Relaxed structures: CuFeCo4Se8

One point defect at a time was put into CuFeCo4Se8: Fe-on-Co antisite; Se vacancy (next to 3 Co and 1 Fe); Se vacancy (next to 3 Co and 1 Cu). The perfect cell has 28 atoms. Its lattice was held, and the atoms relaxed.

CuFeCo4Se8 (I-4m2), spin-polarized, not the ground state, relaxed in r2SCAN:
{"group": "I-4m2", "cell": {"a": 7.083, "c": 10.016}, "sites": [["Co", "8i", 0, 0.2525, 0.3736], ["Cu", "2a", 0, 0, 0], ["Fe", "2d", 0, 0.5, 0.75], ["Se", "8i", 0, 0.2262, 0.6132], ["Se", "8i", 0, 0.276, 0.1374]]}

CuFeCo4Se8 (I-4m2), spin-polarized, not the ground state, relaxed in PBEsol:
{"group": "I-4m2", "cell": {"a": 6.933, "c": 9.805}, "sites": [["Co", "8i", 0, 0.2501, 0.375], ["Cu", "2a", 0, 0, 0], ["Fe", "2d", 0, 0.5, 0.75], ["Se", "8i", 0, 0.2327, 0.6166], ["Se", "8i", 0, 0.2751, 0.1376]]}

A neutral Fe-on-Co antisite in CuFeCo4Se8 (I-4m2), 28-atom cell, spin-polarized, not the ground state, relaxed in PBEsol (doubtful):
28
Lattice="0 4.9024 -4.9024 0 4.9024 4.9024 9.8048 0 0" pbc="T T T"
Se 3.732 3.737 -3.737
Fe 6.093 3.702 -3.702
Co 3.688 6.107 -3.668
Se 8.442 3.569 -3.569
Se 1.355 6.248 -3.552
Fe 2.433 2.431 -2.431
Se 8.458 1.354 -1.354
Se 6.24 3.562 -1.361
Se 3.562 6.239 -1.337
Se 1.355 8.455 -1.346
Co 6.132 1.226 -1.226
Co 8.574 3.679 -1.238
Co 1.23 6.129 -1.227
Co 3.688 8.571 -1.205
Se 3.764 1.133 -1.133
Se 1.138 3.766 -1.135
Se 8.663 6.049 -1.146
Cu 0.007 0.007 -0.007
Cu 4.901 4.885 0.017
Se 6.061 1.159 1.145
Se 8.672 3.774 1.128
Se 1.138 6.037 1.136
Co 1.231 3.672 1.23
Co 8.574 6.14 1.223
Se 6.24 6.264 1.34
Se 3.556 3.539 1.363
Fe 7.373 2.463 2.439
Se 6.061 3.757 3.743

A neutral Se vacancy (next to 3 Co and 1 Fe) in CuFeCo4Se8 (I-4m2), 28-atom cell, spin-polarized, not the ground state, relaxed in PBEsol:
27
Lattice="0 4.9024 -4.9024 0 4.9024 4.9024 9.8048 0 0" pbc="T T T"
Cu 9.802 4.901 -4.901
Se 3.766 3.791 -3.791
Co 6.131 3.694 -3.694
Se 8.443 3.569 -3.569
Co 3.698 6.107 -3.606
Fe 2.541 2.378 -2.378
Se 6.213 3.528 -1.357
Se 8.46 1.348 -1.348
Se 3.558 6.233 -1.33
Co 6.165 1.204 -1.204
Co 8.562 3.666 -1.241
Co 1.25 6.149 -1.247
Co 3.698 8.509 -1.205
Se 1.14 3.768 -1.141
Se 8.673 6.042 -1.139
Cu 4.912 4.893 0.01
Se 6.002 1.154 1.104
Se 8.651 3.773 1.13
Se 1.14 6.044 1.134
Co 1.195 3.689 1.213
Co 8.562 6.143 1.236
Se 1.373 1.365 1.305
Se 3.547 3.551 1.351
Se 6.213 6.259 1.375
Fe 7.338 2.456 2.446
Se 1.373 3.598 3.537
Se 6.002 3.799 3.748

A neutral Se vacancy (next to 3 Co and 1 Cu) in CuFeCo4Se8 (I-4m2), 28-atom cell, spin-polarized, not the ground state, relaxed in r2SCAN:
27
Lattice="0 5.0082 -5.0082 0 5.0082 5.0082 10.0165 0 0" pbc="T T T"
Se 3.893 3.867 -3.867
Se 6.117 6.135 -3.871
Co 6.278 3.752 -3.752
Se 8.65 3.639 -3.639
Se 1.393 6.38 -3.617
Fe 2.446 2.546 -2.546
Se 8.65 1.381 -1.381
Se 6.403 3.625 -1.397
Se 1.393 8.625 -1.372
Co 6.269 1.273 -1.273
Co 8.751 3.752 -1.274
Co 1.166 6.288 -1.28
Se 3.892 1.214 -1.214
Se 1.14 3.909 -1.125
Se 8.799 6.141 -1.133
Se 6.117 8.879 -1.127
Cu 0.019 0.005 -0.005
Cu 5.247 4.727 0.281
Co 3.725 1.251 1.132
Se 8.882 3.884 1.124
Se 1.14 6.133 1.1
Co 1.254 3.74 1.268
Co 8.751 6.282 1.256
Se 3.606 3.572 1.436
Se 6.403 6.405 1.384
Fe 7.482 2.529 2.479
Co 3.725 3.876 3.757

A neutral Se vacancy (next to 3 Co and 1 Cu) in CuFeCo4Se8 (I-4m2), 28-atom cell, spin-polarized, not the ground state, relaxed in PBEsol:
27
Lattice="0 4.9024 -4.9024 0 4.9024 4.9024 9.8048 0 0" pbc="T T T"
Se 3.808 3.76 -3.76
Co 6.164 3.676 -3.676
Se 6.01 6.02 -3.748
Se 8.49 3.555 -3.555
Se 1.393 6.204 -3.514
Fe 2.375 2.53 -2.53
Se 8.456 1.351 -1.351
Se 6.272 3.55 -1.357
Se 3.73 1.308 -1.308
Se 1.393 8.416 -1.302
Co 6.087 1.221 -1.221
Co 8.59 3.701 -1.224
Co 1.05 6.134 -1.231
Se 8.564 6.061 -1.159
Se 1.16 3.794 -1.088
Se 6.01 8.651 -1.117
Cu 0.016 0.007 -0.007
Cu 5.084 4.652 0.25
Co 3.671 1.177 0.943
Se 1.16 5.99 1.108
Se 8.702 3.751 1.152
Co 8.59 6.126 1.201
Co 1.229 3.636 1.266
Se 6.272 6.259 1.352
Se 3.553 3.442 1.461
Fe 7.309 2.475 2.428
Co 3.671 3.959 3.725
